Relaxed surfaces of Ba2Cu5Si4 (C2/m)

Miller indices refer to the conventional cell with roughly a = 9.9 Å, b = 6.8 Å, c = 7.9 Å, beta = 123.6°. A slab's termination, or an adsorbate's site, needn't be the most stable one. Unless it was free, the lattice is the bulk crystal's, which may come from another functional.

A (001) slab (8 Ba, 20 Cu and 16 Si atoms), relaxed in RPBE:
44
Lattice="6.0922 0 0 -1.6909 11.3617 0 0 0 29.0421" pbc="T T F"
Cu 4.115 11.158 8.064
Ba 3.071 2.105 9.044
Ba -0.788 7.823 9.092
Si 0.636 4.631 9.724
Si 2.76 10.249 9.707
Si 2.585 5.965 10.091
Si 0.463 0.319 10.206
Cu 0.063 2.573 10.797
Cu 4.585 4.825 10.769
Cu 2.249 8.214 10.827
Cu 0.701 10.501 10.866
Cu 4.573 0.579 11.632
Cu 2.201 4.072 11.656
Cu 0.695 6.273 11.681
Cu 4.384 9.756 11.651
Si 4.155 2.853 12.217
Si 0.242 8.527 12.27
Si 0.054 4.221 12.722
Si 2.248 9.882 12.752
Ba 1.706 1.216 13.433
Ba 3.914 6.826 13.404
Cu 4.641 3.175 14.501
Cu 0.77 8.878 14.541
Ba 1.497 5.227 15.638
Ba 3.705 10.837 15.609
Si 3.163 2.171 16.29
Si -0.735 7.833 16.32
Si 5.169 3.527 16.772
Si 1.256 9.201 16.825
Cu 2.529 0.113 17.41
Cu 1.027 2.298 17.391
Cu 4.717 5.781 17.361
Cu 3.21 7.982 17.386
Cu 4.71 1.552 18.176
Cu 3.162 3.839 18.215
Cu -0.744 9.481 18.246
Cu 0.827 7.228 18.274
Si 0.547 0.372 18.836
Si 2.826 6.089 18.951
Si 2.651 1.804 19.335
Si 4.775 7.423 19.318
Ba 0.107 4.23 19.95
Ba 2.34 9.948 19.998
Cu 1.296 0.895 20.978

A (001) slab with H2O added as an adsorbate (8 Ba, 20 Cu, 2 H, 1 O and 16 Si atoms), relaxed in RPBE with the first 23 atoms held:
47
Lattice="6.0922 0 0 -1.6909 11.3617 0 0 0 29.0421" pbc="T T F"
Cu 4.115 11.158 6.814
Ba 3.071 2.105 7.794
Ba -0.788 7.823 7.842
Si 0.636 4.631 8.474
Si 2.76 10.249 8.457
Si 2.585 5.965 8.841
Si 0.463 0.319 8.956
Cu 0.063 2.573 9.547
Cu 4.585 4.825 9.519
Cu 2.249 8.214 9.577
Cu 0.701 10.501 9.616
Cu 4.573 0.579 10.382
Cu 2.201 4.072 10.406
Cu 0.695 6.273 10.431
Cu 4.384 9.756 10.401
Si 4.155 2.853 10.967
Si 0.242 8.527 11.02
Si 0.054 4.221 11.472
Si 2.248 9.882 11.502
Ba 1.706 1.216 12.183
Ba 3.914 6.826 12.154
Cu 4.641 3.175 13.251
Cu 0.77 8.878 13.291
Ba 1.503 5.228 14.387
Ba 3.716 10.836 14.359
Si 3.174 2.171 15.031
Si -0.73 7.828 15.072
Si 5.184 3.519 15.521
Si 1.265 9.202 15.571
Cu 1.04 2.293 16.143
Cu 4.725 5.773 16.114
Cu 3.213 7.975 16.129
Cu 2.539 0.114 16.158
Cu 4.728 1.548 16.919
Cu 3.174 3.841 16.945
Cu 0.837 7.23 17.016
Cu -0.735 9.487 16.988
Si 0.562 0.376 17.605
Si 2.824 6.089 17.713
Si 4.786 7.425 18.043
Si 2.671 1.805 18.075
Ba 0.114 4.223 18.762
Ba 2.352 9.944 18.75
Cu 1.369 0.884 19.739
H 3.534 4.897 20.121
H 3.539 3.401 20.464
O 4.021 4.232 20.663

A (001) slab with NH3 added as an adsorbate (8 Ba, 20 Cu, 3 H, 1 N and 16 Si atoms), relaxed in RPBE with the first 23 atoms held:
48
Lattice="6.0922 0 0 -1.6909 11.3617 0 0 0 29.0421" pbc="T T F"
Cu 4.115 11.158 6.814
Ba 3.071 2.105 7.794
Ba -0.788 7.823 7.842
Si 0.636 4.631 8.474
Si 2.76 10.249 8.457
Si 2.585 5.965 8.841
Si 0.463 0.319 8.956
Cu 0.063 2.573 9.547
Cu 4.585 4.825 9.519
Cu 2.249 8.214 9.577
Cu 0.701 10.501 9.616
Cu 4.573 0.579 10.382
Cu 2.201 4.072 10.406
Cu 0.695 6.273 10.431
Cu 4.384 9.756 10.401
Si 4.155 2.853 10.967
Si 0.242 8.527 11.02
Si 0.054 4.221 11.472
Si 2.248 9.882 11.502
Ba 1.706 1.216 12.183
Ba 3.914 6.826 12.154
Cu 4.641 3.175 13.251
Cu 0.77 8.878 13.291
Ba 1.506 5.222 14.387
Ba 3.717 10.837 14.358
Si 3.167 2.169 15.038
Si -0.725 7.825 15.07
Si 5.178 3.518 15.524
Si 1.27 9.196 15.57
Cu 2.535 0.107 16.145
Cu 1.033 2.29 16.14
Cu 4.721 5.77 16.104
Cu 3.217 7.968 16.117
Cu 4.724 1.541 16.918
Cu 3.17 3.833 16.969
Cu 0.84 7.227 17.018
Cu -0.732 9.48 16.988
Si 0.567 0.376 17.599
Si 2.832 6.087 17.701
Si 4.787 7.416 18.048
Si 2.666 1.786 18.079
Ba 2.361 9.929 18.744
Ba 0.089 4.216 18.769
Cu 1.428 0.765 19.748
H 4.065 2.71 20.878
N 4.878 3.207 21.269
H 5.456 2.479 21.701
H 4.516 3.78 22.036

A (001) slab with NH3 added as an adsorbate (8 Ba, 20 Cu, 3 H, 1 N and 16 Si atoms), relaxed in RPBE with the first 23 atoms held:
48
Lattice="6.0922 0 0 -1.6909 11.3617 0 0 0 29.0421" pbc="T T F"
Cu 4.115 11.158 6.814
Ba 3.071 2.105 7.794
Ba -0.788 7.823 7.842
Si 0.636 4.631 8.474
Si 2.76 10.249 8.457
Si 2.585 5.965 8.841
Si 0.463 0.319 8.956
Cu 0.063 2.573 9.547
Cu 4.585 4.825 9.519
Cu 2.249 8.214 9.577
Cu 0.701 10.501 9.616
Cu 4.573 0.579 10.382
Cu 2.201 4.072 10.406
Cu 0.695 6.273 10.431
Cu 4.384 9.756 10.401
Si 4.155 2.853 10.967
Si 0.242 8.527 11.02
Si 0.054 4.221 11.472
Si 2.248 9.882 11.502
Ba 1.706 1.216 12.183
Ba 3.914 6.826 12.154
Cu 4.641 3.175 13.251
Cu 0.77 8.878 13.291
Ba 1.509 5.197 14.382
Ba 3.707 10.871 14.371
Si 3.167 2.167 15.054
Si -0.72 7.836 15.054
Si 5.169 3.498 15.529
Si 1.266 9.219 15.564
Cu 4.717 5.773 16.076
Cu 3.22 7.972 16.091
Cu 2.526 0.123 16.189
Cu 1.031 2.286 16.18
Cu 4.703 1.546 16.975
Cu 3.159 3.823 16.98
Cu 0.834 7.224 16.985
Cu -0.739 9.483 16.985
Si 0.561 0.372 17.664
Si 2.83 6.09 17.676
Si 4.788 7.417 18.044
Si 2.629 1.788 18.14
Ba 0.107 4.278 18.661
Ba 2.346 9.89 18.68
Cu 1.3 0.907 19.834
N 0.787 0.706 21.851
H 5.895 0.948 22.035
H -0.775 11.108 22.196
H 1.357 1.306 22.459
